Relaxed structures: Rb2CdF4

In Rb2CdF4, every Cd atom was replaced by Mg or Zn. Each began in the structure of Rb2CdF4, and the atoms and the lattice relaxed within its symmetry.

Rb2CdF4 (I4/mmm), relaxed in r2SCAN (VASP):
{"group": "I4/mmm", "cell": {"a": 4.421, "c": 13.91}, "sites": [["Cd", "2a", 0, 0, 0], ["F", "4c", 0, 0.5, 0], ["F", "4e", 0, 0, 0.1597], ["Rb", "4e", 0, 0, 0.3552]]}

Rb2CdF4 (I4/mmm), relaxed in PBEsol (Quantum ESPRESSO):
{"group": "I4/mmm", "cell": {"a": 4.425, "c": 13.781}, "sites": [["Cd", "2a", 0, 0, 0], ["F", "4c", 0, 0.5, 0], ["F", "4e", 0, 0, 0.1602], ["Rb", "4e", 0, 0, 0.3557]]}

Rb2CdF4 (I4/mmm), relaxed in vdW-DF2 (SIESTA):
{"group": "I4/mmm", "cell": {"a": 4.519, "c": 14.285}, "sites": [["Cd", "2a", 0, 0, 0], ["F", "4c", 0, 0.5, 0], ["F", "4e", 0, 0, 0.1605], ["Rb", "4e", 0, 0, 0.354]]}

Rb2MgF4 (I4/mmm), relaxed in r2SCAN (VASP) (doubtful: two programs disagree under PBEsol):
{"group": "I4/mmm", "cell": {"a": 4.043, "c": 13.78}, "sites": [["F", "4c", 0, 0.5, 0], ["F", "4e", 0, 0, 0.1444], ["Mg", "2a", 0, 0, 0], ["Rb", "4e", 0, 0, 0.351]]}

Rb2MgF4 (I4/mmm), relaxed in vdW-DF2 (SIESTA):
{"group": "I4/mmm", "cell": {"a": 4.163, "c": 14.098}, "sites": [["F", "4c", 0, 0.5, 0], ["F", "4e", 0, 0, 0.1458], ["Mg", "2a", 0, 0, 0], ["Rb", "4e", 0, 0, 0.3503]]}

Rb2ZnF4 (I4/mmm), relaxed in r2SCAN (VASP):
{"group": "I4/mmm", "cell": {"a": 4.134, "c": 13.683}, "sites": [["F", "4c", 0, 0.5, 0], ["F", "4e", 0, 0, 0.1474], ["Rb", "4e", 0, 0, 0.3536], ["Zn", "2a", 0, 0, 0]]}

Rb2ZnF4 (I4/mmm), relaxed in vdW-DF2 (SIESTA):
{"group": "I4/mmm", "cell": {"a": 4.25, "c": 14.006}, "sites": [["F", "4c", 0, 0.5, 0], ["F", "4e", 0, 0, 0.1493], ["Rb", "4e", 0, 0, 0.3526], ["Zn", "2a", 0, 0, 0]]}

Rb2ZnF4 (I4/mmm), held on the lattice of Rb2CdF4, relaxed in r2SCAN (VASP):
{"group": "I4/mmm", "cell": {"a": 4.421, "c": 13.908}, "sites": [["F", "4c", 0, 0.5, 0], ["F", "4e", 0, 0, 0.1405], ["Rb", "4e", 0, 0, 0.3623], ["Zn", "2a", 0, 0, 0]]}

Rb2ZnF4 (I4/mmm), held on the lattice of Rb2CdF4, relaxed in PBEsol (Quantum ESPRESSO):
{"group": "I4/mmm", "cell": {"a": 4.425, "c": 13.781}, "sites": [["F", "4c", 0, 0.5, 0], ["F", "4e", 0, 0, 0.141], ["Rb", "4e", 0, 0, 0.3636], ["Zn", "2a", 0, 0, 0]]}

Rb2ZnF4 (I4/mmm), held on the lattice of Rb2CdF4, relaxed in vdW-DF2 (SIESTA):
{"group": "I4/mmm", "cell": {"a": 4.519, "c": 14.289}, "sites": [["F", "4c", 0, 0.5, 0], ["F", "4e", 0, 0, 0.1427], ["Rb", "4e", 0, 0, 0.3597], ["Zn", "2a", 0, 0, 0]]}
